Relaxed structures: amorphous B65Zn27Al8 oxide

A learned potential made each cell by melting and quenching, and DFT then relaxed it at 0 K.

A cell of the glass, with its volume free (Al3B27O56Zn11), relaxed in r2SCAN+rVV10:
97
Lattice="10.2345 0 0 0 10.2345 0 0 0 10.2345" pbc="T T T"
O 4.165 9.29 0.31
O 6.67 8.138 0.387
Zn 4.87 7.374 0.568
O 4.535 5.404 0.821
B 7.94 5.805 0.792
O 3.103 1.012 0.89
O 3.692 3.303 0.931
Zn 0.697 4.103 0.911
O 1.228 8.402 0.908
B 4.258 0.195 1.043
O 7.246 4.831 1.435
O 9.031 6.421 1.419
B 3.058 2.21 1.511
B 3.841 4.557 1.607
O 8.618 9.88 1.692
O 5.28 0.541 1.833
Zn 6.537 9.367 1.882
B 1.441 8.787 2.177
O 0.075 4.71 2.517
B 9.871 5.958 2.453
O 4.819 7.732 2.593
O 2.38 2.436 2.662
B 6.623 4.854 2.675
O 3.244 4.698 2.821
O 0.565 9.723 2.826
B 9.4 9.826 2.78
O 5.887 3.71 2.928
O 2.52 8.47 2.979
O 0.098 7.019 3.223
B 3.68 7.844 3.305
B 2.952 3.458 3.524
O 6.667 5.891 3.519
O 6.795 8.803 3.834
B 5.392 3.158 4.069
O 8.876 9.908 4.061
Al 5.896 7.28 4.221
O 4.078 2.955 4.294
O 1.792 3.606 4.596
B 0.127 7.092 4.583
O 3.985 7.374 4.619
B 7.605 9.559 4.617
O 10.01 2.248 4.713
B 1.074 2.327 4.844
Zn 0.931 9.945 4.885
O 6.331 2.71 5.012
O 2.238 5.802 5.224
O 0.814 8.08 5.227
O 1.92 1.336 5.33
O 9.529 6.232 5.258
B 1.929 4.558 5.64
B 3.501 6.383 5.595
O 4.512 5.335 5.703
O 7.404 10.077 5.847
Zn 8.896 1.205 5.864
O 6.312 7.371 5.972
B 6.684 3.11 6.233
B 9.337 6.18 6.616
B 5.106 4.991 6.845
O 10.105 10.182 6.755
Zn 2.655 2.161 6.943
O 7.738 2.481 6.903
O 1.836 4.101 6.925
O 3.316 7.068 6.911
O 6.114 4.092 6.984
B 7.084 7.151 7.036
Zn 1.407 7.602 6.991
O 8.085 6.221 7.118
O 0.199 6.183 7.457
O 9.515 3.825 7.646
Zn 6.432 9.715 7.555
O 4.958 0.622 7.709
B 0.816 10.22 7.695
B 8.464 3.133 7.984
O 4.723 5.538 8.076
B 3.839 6.644 8.122
O 1.318 1.235 8.152
O 3.917 2.713 8.225
O 6.864 7.925 8.197
O 1.429 9.104 8.186
Al 0.708 4.591 8.321
B 4.867 1.747 8.404
B 0.748 1.723 9.341
O 8.08 2.825 9.257
O 3.509 7.187 9.266
O 7.485 0.514 9.374
B 7.136 1.82 9.382
O 5.818 2.234 9.365
O 8.864 8.353 9.549
O 1 3.038 9.592
Zn 4.776 4.072 9.558
B 7.522 7.656 9.585
Zn 2.551 8.886 9.715
O 0.942 5.515 9.809
O 7.67 6.201 9.757
O 10.218 0.866 10.032
Zn 0.041 7.144 10.09
Al 8.895 9.998 10.173

A cell of the glass, with its volume free (Al4B28O60Zn12), relaxed in r2SCAN+rVV10:
104
Lattice="10.3381 0 0 0 10.3381 0 0 0 10.3381" pbc="T T T"
O 7.01 9.02 0.027
O 3.565 6.504 0.231
B 2.999 9.546 0.152
O 1.849 8.815 0.329
O 5.981 6.33 0.484
B 0.64 9.529 0.6
O 3.271 0.307 0.842
O 1.336 3.82 0.946
O 8.645 7.561 0.942
O 8.088 3.152 0.977
B 4.716 6.424 1.009
B 4.582 0.977 1.145
B 7.52 8.337 1.145
Zn 2.016 5.66 1.228
O 9.943 5.622 1.321
O 4.235 2.271 1.714
Zn 9.882 3.612 1.761
B 9.41 6.791 1.797
O 0.252 9.714 1.85
O 5.125 0.057 2.215
O 4.573 6.383 2.353
O 6.932 8.482 2.352
B 9.774 0.299 2.515
O 8.455 0.226 2.581
Zn 7.245 3.395 2.81
B 3.517 2.204 2.851
O 1.867 6.64 2.903
B 3.932 10.059 2.942
O 9.86 7.21 3.015
O 0.2 1.288 3.121
O 7.618 5.223 3.132
Al 6.807 10.271 3.116
Zn 6.455 6.668 3.217
O 3.513 8.865 3.197
O 3.309 0.939 3.459
O 2.939 3.285 3.46
O 6.557 1.749 3.621
B 0.658 6.591 3.582
O 9.503 3.36 3.662
Al 3.541 7.04 3.745
B 10.265 2.293 4.051
B 3.875 4.097 4.15
O 5.111 3.556 4.297
Zn 8.891 5.198 4.574
O 3.504 5.317 4.591
O 5.238 7.398 4.562
B 6.004 2.504 4.748
O 0.454 5.922 4.75
O 6.434 9.476 4.74
Zn 2.158 1.156 5.026
B 5.366 8.631 5.056
O 0.583 2.185 5.231
O 2.634 7.665 5.274
O 7.085 3.215 5.439
O 8.175 6.715 5.658
B 3.036 8.873 5.743
O 5.397 1.551 5.753
B 8.815 7.782 5.848
Zn 2.074 5.917 5.93
O 4.398 9.187 5.896
O 2.166 9.89 6.037
O 9.389 8.886 6.066
B 8.013 2.569 6.175
O 8.27 1.278 6.348
O 3.27 2.465 6.337
Zn 6.84 0.117 6.368
B 4.429 1.738 6.675
O 8.863 3.472 6.888
B 3.088 3.696 7
O 1.881 4.278 6.958
Zn 0.508 9.656 7.048
Zn 0.559 2.838 7.075
O 4.254 4.22 7.527
O 3.47 6.487 7.732
O 4.481 1.252 7.92
B 4.444 5.556 7.925
O 0.575 1.054 7.985
O 1.307 8.07 8.035
O 6.435 9.712 8.197
B 8.834 3.309 8.27
O 9.697 6.531 8.297
O 7.835 7.892 8.392
O 5.603 5.857 8.525
B 0.598 7.068 8.587
B 8.374 6.699 8.705
O 10.024 3.576 8.846
O 7.742 2.83 8.926
Al 5.03 0.034 8.997
B 7.138 8.851 9.02
Al 2.837 7.387 9.128
B 0.509 0.892 9.329
O 7.797 5.657 9.341
O 3.807 9.069 9.437
O 2.782 3.085 9.519
O 1.312 6.372 9.539
Zn 4.625 2.946 9.611
B 6.345 5.527 9.681
O 0.003 10.016 9.814
Zn 10.12 5.082 9.868
O 6.159 4.036 10.129
B 7.378 3.306 10.181
O 5.375 1.131 10.329
O 0.937 1.746 10.308
B 1.751 2.884 10.333

A cell of the glass, with its volume free (Al3B27O56Zn11), relaxed in r2SCAN+rVV10:
97
Lattice="10.3217 0 0 0 10.3217 0 0 0 10.3217" pbc="T T T"
O 6.36 5.702 0.025
O 6.006 3.308 0.064
B 2.137 3.64 0.124
Zn 2.067 1.284 0.216
Al 8.847 9.005 0.269
O 9.877 5.112 0.493
O 8.176 3.616 0.799
Zn 1.196 6.029 0.81
O 5.314 0.511 0.926
B 6.667 0.368 1.025
O 7.449 1.458 1.021
B 7.042 2.828 1.04
O 2.851 2.955 1.117
B 5.694 6.273 1.078
O 7.334 9.458 1.162
B 8.993 4.536 1.326
Zn 1.911 8.693 1.293
Zn 4.556 3.482 1.516
O 10.066 8.481 1.504
O 4.583 5.576 1.591
O 6.011 7.426 1.632
O 1.867 0.15 1.709
O 2.643 7.041 1.779
B 6.858 8.356 2.239
B 3.447 6.058 2.256
O 6.262 3.013 2.409
O 8.865 4.85 2.677
O 8.118 7.828 2.704
B 9.412 8.244 2.693
B 1.459 0.751 2.929
O 0.16 1.203 2.996
O 0.754 5.528 3.189
O 6.162 9.04 3.298
B 6.721 2.103 3.371
O 3.115 5.304 3.352
B 9.783 5.276 3.627
O 5.982 1.046 3.765
O 2.366 0.84 3.915
O 7.933 2.413 3.93
B 1.882 5.112 3.923
O 10.031 8.438 3.917
B 5.981 10.047 4.119
Al 9.382 1.462 4.279
O 6.204 5.731 4.345
Zn 7.509 4.368 4.419
B 9.124 8.917 4.845
O 8.664 10.23 4.779
O 9.289 5.316 4.877
O 1.694 4.438 5.045
Zn 1.928 1.72 5.472
B 6.024 6.389 5.463
O 5.724 9.788 5.517
O 10.241 2.258 5.584
O 5.15 7.454 5.587
O 8.579 8.211 5.875
B 5.008 8.679 6.085
O 6.926 3.749 6.25
B 2.02 4.271 6.438
Zn 8.962 6.403 6.402
O 3 3.065 6.465
Zn 7.55 9.798 6.474
O 6.706 6.077 6.719
B 10.12 2.952 6.781
O 1.934 0.409 6.993
O 0.813 3.825 7.14
B 6.805 4.754 7.142
O 2.571 5.427 7.057
B 4.162 3.077 7.231
O 4.261 8.985 7.178
O 9.933 0.153 7.349
O 4.984 1.991 7.32
B 0.895 9.96 7.348
Zn 3.768 0.541 7.642
Zn 7.129 2.324 7.621
O 9.144 2.839 7.717
O 0.978 8.603 7.663
O 4.422 4.217 7.945
B 3.665 5.399 7.867
O 7.7 0.477 8.061
O 9.385 5.878 8.153
B 9.058 0.271 8.412
O 6.944 4.346 8.478
O 4.187 6.465 8.483
Al 4.028 8.116 8.748
B 1.315 8.066 8.868
Zn 10.149 4.076 9.01
B 9.46 6.892 9.045
O 0.487 7.194 9.516
O 8.497 7.707 9.484
O 2.442 8.424 9.545
O 3.611 0.576 9.591
O 9.471 0.006 9.667
B 6.395 4.495 9.728
O 5.089 9.027 9.749
O 1.175 2.839 9.832
O 2.342 4.92 10.119
B 4.649 10.224 10.192

A cell of the glass, with its volume free (Al3B27O56Zn11), relaxed in r2SCAN+rVV10:
97
Lattice="10.2374 0 0 0 10.2374 0 0 0 10.2374" pbc="T T T"
O 6.009 5.943 0.017
O 2.49 6.716 0.11
O 4.929 7.996 0.346
Al 4.581 1.617 0.359
O 6.461 2.264 0.513
O 1.666 4.446 0.522
B 2.428 0.118 0.565
O 5.126 0.015 0.722
O 2.801 1.447 0.84
B 1.705 5.834 0.765
O 9.185 5.356 1.209
Zn 3.24 7.978 1.499
O 1.993 9.488 1.545
Zn 8.805 3.454 1.604
B 6.183 2.92 1.693
Zn 1.828 2.931 1.797
O 0.948 6.394 1.804
O 4.825 2.703 1.903
B 9.881 6.171 2.12
O 0.014 2.555 2.421
O 7.039 3.622 2.432
O 9.005 0.533 2.598
O 7.331 9.077 2.877
B 10.047 1.339 3.03
O 9.207 6.664 3.192
O 3.487 7.393 3.244
O 5.877 7.244 3.335
Zn 1.583 9.464 3.413
B 8.01 10.181 3.353
O 3.823 0.59 3.537
Al 4.184 2.275 3.502
B 4.615 6.712 3.524
O 2.746 3.266 3.553
B 6.352 8.487 3.671
O 0.726 0.891 3.944
O 4.518 5.372 3.93
Zn 6.363 4.503 4.109
B 9.557 7.483 4.248
O 0.683 7.91 4.319
O 1.542 5.709 4.41
O 5.522 2.665 4.547
Al 2.939 4.708 4.539
O 7.721 0.485 4.557
B 3.474 0.374 4.826
O 5.889 9.142 4.792
B 1.571 6.944 4.866
O 2.824 9.388 5.016
O 8.704 7.902 5.182
O 7.507 5.059 5.434
B 6.765 10.128 5.436
Zn 1.397 1.871 5.486
O 3.435 1.351 5.764
B 5.605 2.172 5.843
O 2.319 7.334 5.987
B 2.915 8.557 6.1
O 6.045 0.916 6.184
O 0.996 3.475 6.323
O 3.118 4.527 6.292
O 5.757 6.492 6.301
O 9.756 9.795 6.344
B 7.022 5.881 6.352
B 8.798 8.731 6.419
O 7.406 9.34 6.589
O 5.355 3.059 6.84
B 1.964 4.081 7.008
O 1.329 0.749 7.18
Zn 5.66 8.225 7.203
O 3.627 8.93 7.2
B 0.056 0.353 7.297
Zn 4.538 5.276 7.312
O 7.66 6.065 7.595
O 9.102 7.983 7.615
Zn 3.152 0.793 7.841
Zn 7.297 0.398 8.087
B 5.511 2.779 8.221
B 8.525 6.919 8.198
O 9.46 0.892 8.348
O 2.025 4.338 8.356
O 6.91 2.262 8.477
O 4.487 6.814 8.602
O 4.504 1.895 8.825
O 5.353 4.145 8.846
Zn 2.899 8.032 8.893
O 6.12 9.274 8.949
B 9.8 1.934 9.242
O 10.083 4.793 9.232
B 1.045 4.005 9.342
O 0.752 2.554 9.368
O 2.639 9.868 9.532
B 6.305 4.783 9.599
O 8.763 6.706 9.553
B 7.442 2.717 9.717
O 7.484 4.17 9.846
B 5.136 6.856 9.782
B 9.293 5.552 10.009
O 8.756 2.26 10.106
B 5.462 9.256 10.148

A cell of the glass, with its volume free (Al4B28O60Zn12), relaxed in r2SCAN+rVV10:
104
Lattice="10.4328 0 0 0 10.4328 0 0 0 10.4328" pbc="T T T"
Zn 3.748 4.521 0.029
O 1.049 7.474 0.24
B 6.654 2.464 0.847
Zn 5.348 10.003 0.958
O 5.546 1.667 1.13
O 8.967 9.451 1.18
Al 9.489 2.38 1.348
B 4.233 2.021 1.439
O 7.799 2.199 1.402
O 0.89 9.581 1.395
O 3.456 0.948 1.54
B 0.985 8.062 1.529
B 10.078 10.155 1.546
O 3.909 3.374 1.629
O 4.471 8.357 1.635
O 10.048 3.844 2.123
Zn 1.698 0.882 2.164
O 10.071 0.924 2.196
O 7.61 6.714 2.191
O 10.309 7.559 2.332
O 2.221 7.832 2.343
Al 8.638 8.199 2.438
B 3.392 8.513 2.469
B 0.845 3.866 2.608
Zn 5.781 7.52 2.82
O 6.932 9.131 2.816
O 1.675 4.958 2.858
O 1.588 2.737 2.981
O 7.138 4.536 3.022
B 7.847 5.719 3.139
Al 3.232 4.05 3.163
O 4.245 5.448 3.591
Zn 0.983 6.56 3.569
O 3.611 9.318 3.588
O 5.736 2.882 3.965
O 8.838 9.111 4.028
B 7.472 9.479 4.045
O 1.612 0.127 4.078
B 6.514 4.017 4.136
O 8.591 6.032 4.242
B 2.823 10.02 4.437
O 3.476 2.932 4.581
B 4.513 6.151 4.736
O 5.286 7.282 4.687
Zn 0.119 9.421 4.811
Zn 1.511 2.213 4.87
B 4.766 2.606 4.901
O 1.05 7.688 5.095
O 6.8 9.933 5.114
O 6.578 4.616 5.349
O 10.304 3.25 5.673
O 3.35 10.27 5.687
O 9.647 0.983 5.76
O 0.563 5.536 5.812
Al 7.877 5.689 5.815
O 3.926 5.805 5.935
B 9.335 2.32 5.977
O 5.103 2.062 6.123
B 0.611 6.887 6.116
Zn 5.347 8.845 6.103
Zn 7.757 0.307 6.636
O 1.59 1.284 6.559
O 8.158 2.552 6.64
B 0.003 4.485 6.599
O 7.418 7.101 6.716
B 2.656 0.382 6.769
O 0.465 9.698 6.795
B 3.501 5.033 6.93
B 0.274 0.68 6.954
O 8.98 4.778 6.958
B 4.838 2.763 7.25
O 3.951 3.794 7.273
O 0.129 7.36 7.294
O 4.104 8.383 7.517
O 8.766 8.948 7.555
O 6.268 10.058 7.63
B 8.294 3.665 7.688
B 7.991 7.765 7.738
B 10.279 8.724 7.656
O 0.725 4.088 7.761
O 2.566 5.577 7.811
O 3.003 0.128 8.014
O 10.114 1.159 8.109
O 6.978 4.241 8.157
O 5.449 2.438 8.452
B 1.736 4.594 8.518
B 3.607 9.353 8.484
O 8.922 3.138 8.826
Zn 3.762 6.964 8.771
B 5.973 9.999 8.945
B 6.299 3.347 8.999
B 9.842 2.133 9.052
O 7.837 7.41 9.058
O 0.167 8.952 9.064
Zn 6.695 5.96 9.316
O 2.586 8.529 9.275
O 4.693 9.718 9.43
O 2.058 4.228 9.75
O 4.894 5.806 9.737
B 1.279 8.346 9.658
Zn 8.592 9.227 9.736
O 6.88 10.139 9.972
O 10.291 1.964 10.303
O 6.477 3.491 10.34

A cell of the glass, with its volume free (Al3B27O56Zn11), relaxed in r2SCAN+rVV10:
97
Lattice="10.1591 0 0 0 10.1591 0 0 0 10.1591" pbc="T T T"
B 8.833 4.257 0.196
O 5.459 6.052 0.269
B 5.582 4.637 0.415
O 4.648 1.275 0.647
O 6.737 0.231 0.903
B 6.671 9 0.996
O 1.755 1.691 1.148
Zn 3.414 2.768 1.236
O 4.535 4.447 1.317
O 3.156 6.544 1.344
B 9.599 9.806 1.334
B 5.719 0.992 1.473
B 4.456 5.979 1.478
O 8.841 4.51 1.585
O 8.893 8.7 1.622
O 0.959 7.32 1.8
O 6.051 8.489 2.098
B 1.36 0.9 2.151
O 0.066 0.415 2.259
O 0.936 4.133 2.297
B 2.154 6.789 2.257
B 9.867 4.758 2.422
O 5.19 6.359 2.645
B 6.269 7.235 2.616
O 5.778 1.476 2.728
Al 9.338 7.46 2.838
O 2.272 0.489 3.095
O 7.504 6.875 3.078
O 3.073 3.455 3.153
O 6.467 3.642 3.239
B 6.646 2.317 3.417
B 1.764 3.801 3.365
O 9.685 5.724 3.396
O 2.303 6.476 3.591
Zn 4.729 4.193 3.883
Zn 7.434 5.129 4.051
O 9.891 8.437 4.19
O 7.542 1.763 4.288
B 2.633 0.175 4.358
O 3.491 9.258 4.506
O 1.274 3.722 4.635
B 2.373 6.443 4.939
O 8.642 3.761 4.975
O 5.663 5.549 5.036
B 8.367 2.453 5.155
B 4.902 6.635 5.245
O 5.345 7.934 5.212
Zn 10.027 5.021 5.295
O 2.227 0.931 5.446
B 9.352 8.449 5.397
B 4.551 9.057 5.353
Zn 2.691 2.849 5.571
O 4.592 2.954 5.581
O 3.562 6.453 5.605
O 1.312 6.239 5.812
O 8.735 7.277 5.83
O 8.94 1.696 6.197
O 9.462 9.547 6.26
O 4.791 9.951 6.349
O 7.121 0.069 6.375
Zn 0.654 0.895 6.43
B 8.427 0.392 6.73
B 5.122 3.134 6.788
O 7.758 5.465 6.789
B 7.866 6.841 6.788
B 5.942 0.132 7.025
O 6.451 3.493 7.003
O 2.545 4.07 7.24
B 6.607 4.872 7.287
Al 1.803 5.673 7.451
O 7.232 7.614 7.69
O 4.419 2.89 7.992
O 5.691 5.546 7.978
O 0.269 5.222 8.115
O 8.614 0.362 8.232
O 5.775 0.599 8.309
B 3.187 3.47 8.308
O 0.717 1.196 8.36
O 2.577 6.782 8.501
O 4.605 8.108 8.678
B 3.268 7.892 8.826
B 9.813 0.583 8.906
B 9.638 6.001 8.884
Al 5.987 7.035 8.943
O 9.861 7.381 8.949
Zn 8.396 8.649 8.949
Zn 6.202 2.253 9.108
O 2.613 8.971 9.425
Zn 4.266 10.077 9.41
O 2.676 3.398 9.539
O 8.632 5.469 9.655
Zn 0.888 2.688 9.828
O 9.218 3.093 9.831
O 6.887 8.237 10.049
O 6.462 3.768 10.114
Zn 1.103 7.983 10.124
O 9.866 10.028 10.114
